Relaxed surfaces of Pt5Te6 (R-3m)

Miller indices refer to the conventional cell with roughly a = 4.0 Å, c = 56.4 Å. A slab's termination, or an adsorbate's site, needn't be the most stable one. Unless it was free, the lattice is the bulk crystal's, which may come from another functional.

A (0001) slab (Pt5Te6), relaxed in r2SCAN+D4:
11
Lattice="3.988 0 0 -1.994 3.4537 0 0 0 30.2555" pbc="T T F"
Te 0 0 7.162
Pt 1.994 1.151 8.383
Pt 0 2.302 9.854
Te 0 0 11.085
Te 1.994 1.151 13.739
Pt 0 2.302 15.128
Te 0 0 16.517
Te 1.994 1.151 19.17
Pt 0 2.302 20.402
Pt 0 0 21.873
Te 1.994 1.151 23.093
